Relaxed structures from a DFT study of these cases:
- Mo on Sc's site in Al3Sc (Pm-3m)
- Mo on Al's site in Al3Sc (Pm-3m)

They can include metastable forms and reference structures, such as a clean host or a free molecule. Learned potentials proposed many of the starting structures, and made any amorphous part.

A periodic cell (Al162MoSc53), relaxed in r2SCAN:
216
Lattice="12.2612 0 12.2612 0 12.2612 12.2612 -12.2612 0 12.2612" pbc="T T T"
Mo 0 0 0
Al -2.009 0 2.009
Al 2.009 0 2.009
Al 0 2.009 2.009
Sc -4.079 0 4.079
Sc 0 0 4.088
Sc 4.079 0 4.079
Sc 0 4.079 4.079
Al -6.131 0 6.131
Al -2.042 0 6.125
Al 2.042 0 6.125
Al 6.131 0 6.131
Al 0 2.042 6.125
Al 0 6.131 6.131
Sc -8.182 0 8.182
Sc -4.088 0 8.173
Sc 0 0 8.172
Sc 4.088 0 8.173
Sc 8.182 0 8.182
Al -2.044 2.044 8.172
Al 2.044 2.044 8.172
Sc 0 4.088 8.173
Sc 0 8.182 8.182
Al -6.136 0 10.219
Al -2.045 0 10.216
Al 2.045 0 10.216
Al 6.136 0 10.219
Al -4.089 2.044 10.217
Al 0 2.045 10.216
Al 4.089 2.044 10.217
Al -2.044 4.089 10.217
Al 2.044 4.089 10.217
Al 0 6.136 10.219
Al -10.253 0 10.253
Al 10.253 0 10.253
Al 0 10.253 10.253
Sc -8.173 0 12.261
Sc -4.089 0 12.261
Sc 0 0 12.261
Sc 4.089 0 12.261
Sc 8.173 0 12.261
Al -10.253 2.009 12.261
Al -6.136 2.042 12.261
Al -2.045 2.045 12.261
Al 2.045 2.045 12.261
Al 6.136 2.042 12.261
Al 10.253 2.009 12.261
Sc -8.182 4.079 12.261
Sc -4.088 4.088 12.261
Sc 0 4.089 12.261
Sc 4.088 4.088 12.261
Sc 8.182 4.079 12.261
Al -6.131 6.131 12.261
Al -2.042 6.136 12.261
Al 2.042 6.136 12.261
Al 6.131 6.131 12.261
Sc -4.079 8.182 12.261
Sc 0 8.173 12.261
Sc 4.079 8.182 12.261
Al -2.009 10.253 12.261
Al 2.009 10.253 12.261
Al -6.136 0 14.303
Al -2.045 0 14.306
Al 2.045 0 14.306
Al 6.136 0 14.303
Al -8.192 2.038 14.299
Al -4.089 2.044 14.305
Al 0 2.045 14.306
Al 4.089 2.044 14.305
Al 8.192 2.038 14.299
Al -10.223 4.069 14.299
Al -6.134 4.089 14.303
Al -2.044 4.089 14.305
Al 2.044 4.089 14.305
Al 6.134 4.089 14.303
Al 10.223 4.069 14.299
Al -8.172 6.127 14.303
Al -4.089 6.134 14.303
Al 0 6.136 14.303
Al 4.089 6.134 14.303
Al 8.172 6.127 14.303
Al -6.127 8.172 14.303
Al -2.038 8.192 14.299
Al 2.038 8.192 14.299
Al 6.127 8.172 14.303
Al -4.069 10.223 14.299
Al 4.069 10.223 14.299
Al 0 10.253 14.27
Sc -4.088 0 16.349
Sc 4.088 0 16.349
Al -10.223 2.038 16.33
Al 10.223 2.038 16.33
Sc -8.181 4.08 16.341
Sc -4.088 4.088 16.35
Sc 0 4.088 16.349
Sc 4.088 4.088 16.35
Sc 8.181 4.08 16.341
Al -6.131 6.131 16.345
Al 6.131 6.131 16.345
Sc -8.173 8.173 16.35
Sc -4.08 8.181 16.341
Sc 0 8.182 16.34
Sc 4.08 8.181 16.341
Sc 8.173 8.173 16.35
Al -2.038 10.223 16.33
Al 2.038 10.223 16.33
Sc 0 0 16.351
Al -6.134 2.041 16.35
Al -2.044 2.044 16.351
Al 2.044 2.044 16.351
Al 6.134 2.041 16.35
Al -10.22 6.127 16.35
Al -2.041 6.134 16.35
Al 2.041 6.134 16.35
Al 10.22 6.127 16.35
Al -6.127 10.22 16.35
Al 6.127 10.22 16.35
Al -2.042 0 18.397
Al 2.042 0 18.397
Al -8.172 2.041 18.388
Al -4.089 2.041 18.395
Al 0 2.042 18.397
Al 4.089 2.041 18.395
Al 8.172 2.041 18.388
Al -10.22 4.089 18.388
Al -6.131 4.083 18.392
Al -2.041 4.089 18.395
Al 2.041 4.089 18.395
Al 6.131 4.083 18.392
Al 10.22 4.089 18.388
Al -8.178 6.131 18.392
Al -4.083 6.131 18.392
Al 0 6.131 18.392
Al 4.083 6.131 18.392
Al 8.178 6.131 18.392
Al -10.22 8.172 18.395
Al -6.131 8.178 18.392
Al -2.041 8.172 18.388
Al 2.041 8.172 18.388
Al 6.131 8.178 18.392
Al 10.22 8.172 18.395
Al -8.172 10.22 18.395
Al -4.089 10.22 18.388
Al 0 10.219 18.386
Al 4.089 10.22 18.388
Al 8.172 10.22 18.395
Sc 0 0 20.434
Al -6.127 2.041 20.434
Al 6.127 2.041 20.434
Sc -8.173 4.088 20.434
Sc -4.08 4.08 20.443
Sc 0 4.079 20.443
Sc 4.08 4.08 20.443
Sc 8.173 4.088 20.434
Al -10.22 6.134 20.434
Al -6.131 6.131 20.439
Al -2.041 6.127 20.434
Al 2.041 6.127 20.434
Al 6.131 6.131 20.439
Al 10.22 6.134 20.434
Sc -8.181 8.181 20.443
Sc -4.088 8.173 20.434
Sc 0 8.173 20.434
Sc 4.088 8.173 20.434
Sc 8.181 8.181 20.443
Al -6.134 10.22 20.434
Al -2.044 10.217 20.433
Al 2.044 10.217 20.433
Al 6.134 10.22 20.434
Al -2.038 2.038 20.453
Al 2.038 2.038 20.453
Al -10.223 10.223 20.453
Al 10.223 10.223 20.453
Al -4.069 2.038 22.485
Al 0 2.009 22.514
Al 4.069 2.038 22.485
Al -6.127 4.089 22.481
Al -2.038 4.069 22.485
Al 2.038 4.069 22.485
Al 6.127 4.089 22.481
Al -8.172 6.134 22.481
Al -4.089 6.127 22.481
Al 0 6.125 22.481
Al 4.089 6.127 22.481
Al 8.172 6.134 22.481
Al -10.223 8.192 22.485
Al -6.134 8.172 22.481
Al -2.044 8.172 22.478
Al 2.044 8.172 22.478
Al 6.134 8.172 22.481
Al 10.223 8.192 22.485
Al -8.192 10.223 22.485
Al -4.089 10.217 22.478
Al 0 10.216 22.478
Al 4.089 10.217 22.478
Al 8.192 10.223 22.485
Sc 0 4.088 24.522
Al -2.042 6.125 24.522
Al 2.042 6.125 24.522
Sc -4.088 8.173 24.522
Sc 0 8.172 24.522
Sc 4.088 8.173 24.522
Al -6.136 10.219 24.522
Al -2.045 10.216 24.522
Al 2.045 10.216 24.522
Al 6.136 10.219 24.522
Al 0 6.125 26.564
Al -2.044 8.172 26.567
Al 2.044 8.172 26.567
Al -4.089 10.217 26.567
Al 0 10.216 26.567
Al 4.089 10.217 26.567
Sc 0 8.173 28.61
Al -2.044 10.217 28.612
Al 2.044 10.217 28.612
Al 0 10.219 30.659

A periodic cell (Al161MoSc54), relaxed in r2SCAN:
216
Lattice="12.2612 0 12.2612 0 12.2612 12.2612 -12.2612 0 12.2612" pbc="T T T"
Mo 0 2.044 2.044
Sc 0 4.106 4.106
Al -2.049 0.014 6.121
Al 2.049 0.014 6.121
Al 0 2.044 6.133
Al -2.049 4.073 6.121
Al 2.049 4.073 6.121
Al 0 6.133 6.133
Sc -8.177 0.001 8.18
Sc -4.084 0.001 8.168
Sc 0 0.002 8.171
Sc 4.084 0.001 8.168
Sc 8.177 0.001 8.18
Al -6.131 2.044 8.174
Al -2.043 2.044 8.179
Al 2.043 2.044 8.179
Al 6.131 2.044 8.174
Sc -4.084 4.086 8.168
Sc 0 4.085 8.171
Sc 4.084 4.086 8.168
Al -2.043 6.13 8.174
Al 2.043 6.13 8.174
Sc 0 8.174 8.174
Al -10.212 0.014 10.227
Al -6.124 0 10.216
Al -2.041 -0.001 10.215
Al 2.041 -0.001 10.215
Al 6.124 0 10.216
Al 10.212 0.014 10.227
Al -8.176 2.044 10.228
Al -4.083 2.044 10.215
Al 0 2.044 10.219
Al 4.083 2.044 10.215
Al 8.176 2.044 10.228
Al -6.124 4.087 10.216
Al -2.041 4.088 10.215
Al 2.041 4.088 10.215
Al 6.124 4.087 10.216
Al -4.085 6.131 10.217
Al 0 6.131 10.217
Al 4.085 6.131 10.217
Al -2.043 8.174 10.218
Al 2.043 8.174 10.218
Al 0 10.215 10.215
Sc 0 12.242 12.242
Sc -8.159 0 12.261
Sc 8.159 0 12.261
Al -10.262 2.044 12.347
Al -6.122 2.044 12.264
Al -2.04 2.044 12.262
Al 2.04 2.044 12.262
Al 6.122 2.044 12.264
Al 10.262 2.044 12.347
Sc -8.159 4.088 12.261
Sc -4.081 4.088 12.26
Sc 0 4.089 12.259
Sc 4.081 4.088 12.26
Sc 8.159 4.088 12.261
Al -6.124 6.133 12.261
Al -2.041 6.133 12.26
Al 2.041 6.133 12.26
Al 6.124 6.133 12.261
Sc -4.084 8.18 12.262
Sc 0 8.177 12.264
Sc 4.084 8.18 12.262
Al -2.049 10.227 12.275
Al 2.049 10.227 12.275
Al -6.122 0.003 14.305
Al -2.04 0.001 14.305
Al 2.04 0.001 14.305
Al 6.122 0.003 14.305
Al -10.262 0.086 14.305
Al 10.262 0.086 14.305
Al -8.156 2.044 14.305
Al -4.079 2.044 14.305
Al 0 2.044 14.305
Al 4.079 2.044 14.305
Al 8.156 2.044 14.305
Al -10.262 4.001 14.305
Al 10.262 4.001 14.305
Al -6.122 4.084 14.305
Al -2.04 4.086 14.305
Al 2.04 4.086 14.305
Al 6.122 4.084 14.305
Al -8.176 6.12 14.305
Al -4.083 6.133 14.305
Al 0 6.13 14.305
Al 4.083 6.133 14.305
Al 8.176 6.12 14.305
Al -6.131 8.174 14.305
Al -2.043 8.169 14.305
Al 2.043 8.169 14.305
Al 6.131 8.174 14.305
Al 0 10.215 14.305
Sc -8.159 0 16.349
Sc 8.159 0 16.349
Al -10.262 2.044 16.263
Al -6.122 2.044 16.346
Al -2.04 2.044 16.347
Al 2.04 2.044 16.347
Al 6.122 2.044 16.346
Al 10.262 2.044 16.263
Sc -8.159 4.088 16.349
Sc -4.081 4.088 16.35
Sc 4.081 4.088 16.35
Sc 8.159 4.088 16.349
Al -10.212 6.121 16.334
Al -6.124 6.133 16.348
Al -2.041 6.133 16.349
Al 2.041 6.133 16.349
Al 6.124 6.133 16.348
Al 10.212 6.121 16.334
Sc -8.177 8.168 16.347
Sc -4.084 8.18 16.347
Sc 0 8.177 16.346
Sc 4.084 8.18 16.347
Sc 8.177 8.168 16.347
Al -2.049 10.227 16.334
Al 2.049 10.227 16.334
Sc 0 4.089 16.35
Sc 0 12.242 16.367
Al -6.124 0 18.394
Al -2.041 -0.001 18.394
Al 2.041 -0.001 18.394
Al 6.124 0 18.394
Al -8.176 2.044 18.382
Al -4.083 2.044 18.394
Al 0 2.044 18.391
Al 4.083 2.044 18.394
Al 8.176 2.044 18.382
Al -6.124 4.087 18.394
Al -2.041 4.088 18.394
Al 2.041 4.088 18.394
Al 6.124 4.087 18.394
Al -8.172 6.13 18.391
Al -4.085 6.131 18.392
Al 0 6.131 18.393
Al 4.085 6.131 18.392
Al 8.172 6.13 18.391
Al -10.218 8.174 18.391
Al -6.131 8.174 18.391
Al -2.043 8.174 18.391
Al 2.043 8.174 18.391
Al 6.131 8.174 18.391
Al 10.218 8.174 18.391
Al -8.176 10.217 18.392
Al -4.089 10.218 18.391
Al 0 10.215 18.394
Al 4.089 10.218 18.391
Al 8.176 10.217 18.392
Sc 0 0.002 20.439
Al -2.043 2.044 20.43
Al 2.043 2.044 20.43
Sc -4.084 4.086 20.441
Sc 0 4.085 20.439
Sc 4.084 4.086 20.441
Al -6.131 6.13 20.435
Al -2.043 6.13 20.435
Al 2.043 6.13 20.435
Al 6.131 6.13 20.435
Sc -8.174 8.174 20.435
Sc -4.087 8.174 20.435
Sc 0 8.174 20.435
Sc 4.087 8.174 20.435
Sc 8.174 8.174 20.435
Al -10.218 10.218 20.435
Al -6.131 10.218 20.435
Al -2.043 10.218 20.436
Al 2.043 10.218 20.436
Al 6.131 10.218 20.435
Al 10.218 10.218 20.435
Al 0 2.044 22.477
Al -2.049 4.073 22.488
Al 2.049 4.073 22.488
Al -4.089 6.13 22.48
Al 0 6.133 22.476
Al 4.089 6.13 22.48
Al -6.131 8.174 22.48
Al -2.043 8.174 22.479
Al 2.043 8.174 22.479
Al 6.131 8.174 22.48
Al -8.172 10.218 22.48
Al -4.085 10.217 22.478
Al 0 10.217 22.478
Al 4.085 10.217 22.478
Al 8.172 10.218 22.48
Sc 0 4.106 24.503
Al -2.049 6.121 24.536
Al 2.049 6.121 24.536
Sc -4.084 8.168 24.523
Sc 0 8.171 24.525
Sc 4.084 8.168 24.523
Al -6.124 10.216 24.523
Al -2.041 10.215 24.521
Al 2.041 10.215 24.521
Al 6.124 10.216 24.523
Sc -4.081 12.26 24.521
Sc 0 12.259 24.52
Sc 4.081 12.26 24.521
Al 0 6.133 26.566
Al -2.043 8.179 26.566
Al 2.043 8.179 26.566
Al -8.176 10.228 26.566
Al -4.083 10.215 26.566
Al 0 10.219 26.566
Al 4.083 10.215 26.566
Al 8.176 10.228 26.566
Sc 0 8.171 28.607
Al -6.124 10.216 28.609
Al -2.041 10.215 28.61
Al 2.041 10.215 28.61
Al 6.124 10.216 28.609
Sc -4.081 12.26 28.611
Sc 0 12.259 28.611
Sc 4.081 12.26 28.611
Al 0 10.217 30.654
